Relaxed surfaces of CTiAg2 (I4/mmm)

Miller indices refer to the conventional cell with roughly a = 3.0 Å, c = 37.3 Å. A slab's termination, or an adsorbate's site, needn't be the most stable one. Unless it was free, the lattice is the bulk crystal's, which may come from another functional.

A (001) slab (6 Ag, 3 C and 3 Ti atoms), relaxed in r2SCAN with the first 5 atoms held:
12
Lattice="3.0202 0 0 0 3.0202 0 0 0 30.9852" pbc="T T F"
Ag 1.51 1.51 13.144
Ag 0 0 15.092
Ag 1.51 1.51 17.018
C 1.51 1.51 19.268
Ti 0 0 19.355
Ag 0 0 7.434
Ag 1.51 1.51 9.303
Ag 0 0 11.237
C 0 0 21.444
Ti 1.51 1.51 21.459
Ti 0 0 23.548
C 1.51 1.51 23.652

A (001) slab (6 Ag, 3 C and 3 Ti atoms), relaxed in r2SCAN with the first 6 atoms held:
12
Lattice="3.0202 0 0 0 3.0202 0 0 0 31.2879" pbc="T T F"
Ag 1.51 1.51 13.144
C 1.51 1.51 15.394
Ti 0 0 15.481
C 0 0 17.578
Ti 1.51 1.51 17.578
Ti 0 0 19.675
Ag 0 0 7.418
Ag 1.51 1.51 9.286
Ag 0 0 11.224
C 1.51 1.51 19.767
Ag 1.51 1.51 21.988
Ag 0 0 23.81
